Relaxed surfaces of MoGeFe (F-43m)

Miller indices refer to the conventional cell with roughly a = 5.6 Å. A slab's termination, or an adsorbate's site, needn't be the most stable one. Unless it was free, the lattice is the bulk crystal's, which may come from another functional.

A (111) slab (5 Fe, 5 Ge and 5 Mo atoms), relaxed in r2SCAN with the first 5 atoms held:
15
Lattice="3.9462 0 0 -1.9731 3.4175 0 0 0 29.0793" pbc="T T F"
Mo 0 2.278 12.123
Ge 0 0 13.734
Fe 0 2.278 14.54
Mo 1.973 1.139 15.345
Ge 0 2.278 16.956
Ge 0 2.278 7.472
Fe 1.973 1.139 8.135
Mo 0 0 8.87
Ge 1.973 1.139 10.517
Fe 0 0 11.341
Fe 1.973 1.139 17.787
Mo 0 0 18.557
Ge 1.973 1.139 20.229
Fe 0 0 20.997
Mo 0 2.278 21.729

A (110) slab (8 Fe, 8 Ge and 8 Mo atoms), relaxed in r2SCAN:
24
Lattice="3.9462 0 0 0 5.5808 0 0 0 28.3918" pbc="T T F"
Ge 0 2.778 7.245
Fe 1.973 1.352 7.377
Mo 0 5.531 7.367
Mo 1.973 2.791 9.211
Fe 0 4.222 9.236
Ge 1.973 0.006 9.297
Fe 1.973 1.402 11.248
Ge 0 2.804 11.216
Mo 0 0.014 11.256
Ge 1.973 0.009 13.221
Mo 1.973 2.799 13.2
Fe 0 4.197 13.2
Mo 0 0.009 15.192
Fe 1.973 1.406 15.192
Ge 0 2.799 15.171
Mo 1.973 2.804 17.136
Fe 0 4.192 17.143
Ge 1.973 0.014 17.176
Ge 0 2.796 19.095
Mo 0 0.001 19.181
Fe 1.973 1.432 19.156
Mo 1.973 2.741 21.025
Fe 0 4.142 21.015
Ge 1.973 5.568 21.146

A (331) slab (10 Fe, 10 Ge and 10 Mo atoms), relaxed in r2SCAN with the first 12 atoms held:
30
Lattice="3.9462 0 0 1.9731 8.6006 0 0 0 26.7431" pbc="T T F"
Ge 3.946 3.621 11.131
Fe 1.973 2.263 11.451
Mo 3.946 0.905 11.771
Ge 1.973 6.79 12.411
Fe 3.946 5.432 12.731
Mo 1.973 4.074 13.051
Ge 1.973 1.358 13.692
Fe 0 0 14.012
Mo 3.946 7.243 14.332
Ge 3.946 4.527 14.972
Fe 1.973 3.169 15.292
Mo 3.946 1.811 15.612
Ge 3.946 2.512 7.484
Fe 1.973 1.234 7.709
Mo 1.973 8.473 8.032
Ge 1.973 5.857 8.523
Fe 3.946 4.503 8.892
Mo 1.973 3.175 9.143
Ge 1.973 0.453 9.891
Fe 1.973 7.701 10.162
Mo 3.946 6.32 10.461
Ge 1.973 7.703 16.263
Fe 3.946 6.378 16.593
Mo 1.973 4.996 16.911
Ge 1.973 2.195 17.522
Fe 3.946 0.886 17.872
Mo 3.946 8.087 18.146
Ge 3.946 5.433 18.861
Fe 1.973 3.987 19.014
Mo 3.946 2.73 19.342

A (100) slab (12 Fe, 12 Ge and 12 Mo atoms), relaxed in r2SCAN:
36
Lattice="5.5808 0 0 0 5.5808 0 0 0 31.3224" pbc="T T F"
Fe 1.395 4.186 7.532
Ge 2.85 0.06 8.618
Ge 5.521 2.73 8.618
Mo 2.783 2.798 8.732
Mo 0.007 5.573 8.732
Fe 1.395 1.395 10.082
Fe 4.186 4.186 10.082
Mo 2.802 0.012 11.464
Ge 2.783 2.797 11.487
Mo 5.569 2.778 11.464
Ge 0.007 5.574 11.487
Fe 4.186 1.395 12.854
Fe 1.395 4.186 12.877
Ge 2.792 0.002 14.263
Mo 2.788 2.793 14.268
Ge 5.579 2.788 14.263
Mo 0.002 5.578 14.268
Fe 1.395 1.395 15.661
Fe 4.186 4.186 15.661
Mo 2.793 0.002 17.054
Ge 2.788 2.792 17.059
Mo 5.578 2.788 17.054
Ge 0.002 5.579 17.059
Fe 4.186 1.395 18.445
Fe 1.395 4.186 18.469
Ge 2.797 0.007 19.835
Ge 5.574 2.783 19.835
Mo 2.778 2.802 19.859
Mo 0.012 5.569 19.859
Fe 1.395 1.395 21.24
Fe 4.186 4.186 21.24
Mo 2.798 0.007 22.59
Mo 5.573 2.783 22.59
Ge 2.73 2.85 22.704
Ge 0.06 5.521 22.704
Fe 4.186 1.395 23.791
